Relaxed crystal structures

LiSc3C (Pm-3m), relaxed in r2SCAN:
{"group": "Pm-3m", "cell": {"a": 4.592}, "sites": [["Sc", "3c", 0, 0.5, 0.5], ["Li", "1a", 0, 0, 0], ["C", "1b", 0.5, 0.5, 0.5]]}

NaSc3C (Pm-3m), no spin, relaxed in r2SCAN:
{"group": "Pm-3m", "cell": {"a": 4.681}, "sites": [["Na", "1a", 0, 0, 0], ["Sc", "3c", 0, 0.5, 0.5], ["C", "1b", 0.5, 0.5, 0.5]]}

Sc3ZnN (Pm-3m), relaxed in PBEsol:
{"group": "Pm-3m", "cell": {"a": 4.353}, "sites": [["Sc", "3c", 0, 0.5, 0.5], ["Zn", "1a", 0, 0, 0], ["N", "1b", 0.5, 0.5, 0.5]]}

Sc3GaO (Pm-3m), relaxed in PBEsol:
{"group": "Pm-3m", "cell": {"a": 4.302}, "sites": [["Sc", "3c", 0, 0.5, 0.5], ["Ga", "1a", 0, 0, 0], ["O", "1b", 0.5, 0.5, 0.5]]}

Sc3ZnO (Pm-3m), relaxed in PBEsol:
{"group": "Pm-3m", "cell": {"a": 4.311}, "sites": [["Sc", "3c", 0, 0.5, 0.5], ["Zn", "1a", 0, 0, 0], ["O", "1b", 0.5, 0.5, 0.5]]}
